Relaxed point defects in ScOBr (Pmmn)

Each is one defect in a periodic cell, named by the atoms that it adds and removes. Nearby atoms may have rearranged, and its site needn't be the most stable one. Unless it was free, the lattice is the bulk crystal's, which may come from another functional.

Sc in place of one Br atom (Br15O16Sc17, charge +1, atomic moments summing to 0.8 μB), loosely relaxed in r2SCAN+rVV10:
48
Lattice="7.0946 7.8721 0 7.0946 -7.8721 0 7.0946 0 -8.6565" pbc="T T T"
O 11.516 -4.927 -8.386
O 15.071 -4.93 -8.399
O 7.978 -0.991 -8.37
O 15.071 -0.995 -8.367
O 18.619 -0.992 -8.352
O 11.532 2.946 -8.387
O 15.071 2.943 -8.399
O 11.525 -0.992 -8.349
Sc 11.484 -2.979 -7.737
Sc 15.07 -2.978 -7.739
Sc 7.979 0.991 -7.739
Sc 11.565 0.996 -7.74
Sc 15.071 0.971 -7.717
Sc 18.579 0.993 -7.74
Sc 11.564 4.895 -7.739
Sc 15.071 4.916 -7.718
Br 13.342 -3.031 -5.663
Br 9.762 -2.923 -5.742
Br 13.288 0.937 -5.743
Br 16.857 0.941 -5.741
Br 6.243 1.033 -5.667
Br 9.714 1.036 -5.668
Br 9.708 4.843 -5.662
Br 13.287 4.945 -5.744
Sc 7.98 2.931 -4.341
Br 11.611 -4.953 -2.958
Br 11.433 2.922 -2.958
Br 7.977 -4.887 -2.904
Br 4.432 -1.023 -2.891
Br 11.524 -1.021 -2.889
Br 15.075 -1.027 -2.907
Br 7.977 -0.862 -2.905
Sc 6.269 2.945 -0.975
Sc 9.685 2.943 -0.973
Sc 6.182 -4.929 -0.945
Sc 9.77 -4.927 -0.946
Sc 2.661 -0.987 -0.915
Sc 6.2 -0.997 -0.913
Sc 9.753 -0.997 -0.914
Sc 13.297 -0.987 -0.915
O 6.202 0.974 -0.268
O 9.751 0.972 -0.268
O 6.204 4.916 -0.27
O 9.751 4.915 -0.27
O 6.198 -2.966 -0.24
O 9.755 -2.965 -0.24
O 2.663 0.982 -0.242
O 13.292 0.981 -0.241

Sc in place of one Br atom (Br15O16Sc17, charge -1, atomic moments summing to 0.7 μB), relaxed in r2SCAN+rVV10:
48
Lattice="7.0946 7.8721 0 7.0946 -7.8721 0 7.0946 0 -8.6565" pbc="T T T"
O 15.065 -4.977 -8.402
O 7.98 -1.061 -8.391
O 11.554 -1.041 -8.378
O 15.075 -1.035 -8.367
O 18.591 -1.045 -8.388
O 11.469 2.912 -8.372
O 11.597 -4.959 -8.348
O 15.064 2.917 -8.31
Sc 15.073 -3.014 -7.772
Sc 7.975 0.908 -7.82
Sc 11.513 0.946 -7.802
Sc 15.068 0.95 -7.758
Sc 18.633 0.937 -7.801
Sc 11.509 4.86 -7.68
Sc 15.072 4.88 -7.671
Sc 11.552 -2.995 -7.646
Br 6.215 0.736 -5.812
Br 13.272 0.743 -5.792
Br 16.86 1.121 -5.789
Br 9.721 1.174 -5.801
Br 13.279 4.701 -5.668
Br 9.701 5.147 -5.675
Br 13.392 -3.276 -5.632
Br 9.774 -2.79 -5.645
Sc 8.139 4.602 -3.321
Br 15.08 -0.543 -3.012
Br 11.595 -5.057 -2.922
Br 7.966 -4.768 -2.914
Br 4.457 -1.121 -2.92
Br 11.519 -1.116 -2.921
Br 7.985 -0.879 -2.895
Br 11.399 2.88 -2.922
Sc 2.618 -1.19 -0.973
Sc 13.352 -1.172 -0.982
Sc 6.314 3.022 -0.962
Sc 6.175 -4.972 -0.939
Sc 9.774 -4.988 -0.947
Sc 6.198 -1.007 -0.916
Sc 9.759 -1.016 -0.92
Sc 9.65 3.009 -0.915
O 13.303 0.916 -0.354
O 2.652 0.907 -0.339
O 9.742 0.947 -0.295
O 6.212 0.961 -0.302
O 6.228 -2.989 -0.23
O 9.724 -3.005 -0.246
O 6.112 4.869 -0.055
O 2.759 -3.022 -0.016

Sc in place of one Br atom (Br15O16Sc17, charge -3, atomic moments summing to 0.7 μB), loosely relaxed in r2SCAN+rVV10:
48
Lattice="7.0946 7.8721 0 7.0946 -7.8721 0 7.0946 0 -8.6565" pbc="T T T"
O 15.075 -4.975 -8.391
O 18.551 -1.056 -8.363
O 11.58 -1.05 -8.361
O 15.079 -1.039 -8.377
O 11.644 -4.959 -8.31
O 7.998 -1.051 -8.335
O 11.414 2.919 -8.328
O 15.086 2.907 -8.256
Sc 15.084 -3.012 -7.778
Sc 7.977 0.89 -7.842
Sc 18.647 0.928 -7.846
Sc 11.521 0.951 -7.844
Sc 15.068 0.969 -7.807
Sc 11.486 4.859 -7.659
Sc 15.075 4.87 -7.696
Sc 11.572 -3 -7.647
Br 13.277 0.75 -5.808
Br 6.214 0.76 -5.819
Br 9.731 1.135 -5.812
Br 16.871 1.082 -5.816
Br 13.386 -3.265 -5.613
Br 9.806 -2.806 -5.637
Br 13.245 4.725 -5.634
Br 9.658 5.102 -5.636
Sc 7.915 4.696 -3.208
Br 15.125 -0.458 -3.005
Br 11.55 -5.13 -2.913
Br 7.977 -4.717 -2.909
Br 4.481 -1.115 -2.912
Br 11.494 -1.04 -2.925
Br 7.98 -0.901 -2.912
Br 11.479 2.811 -2.896
Sc 6.397 3.123 -1.061
Sc 2.577 -1.25 -0.992
Sc 13.413 -1.279 -1.046
Sc 9.594 3.058 -0.984
Sc 6.181 -4.984 -0.921
Sc 9.78 -4.995 -0.934
Sc 6.195 -1.003 -0.914
Sc 9.771 -1.007 -0.922
O 2.655 0.902 -0.35
O 13.315 0.918 -0.36
O 9.712 -3.001 -0.262
O 6.206 0.952 -0.322
O 9.753 0.959 -0.326
O 6.245 -2.987 -0.237
O 2.798 -3.036 -0.005
O 6.084 4.858 -0.005
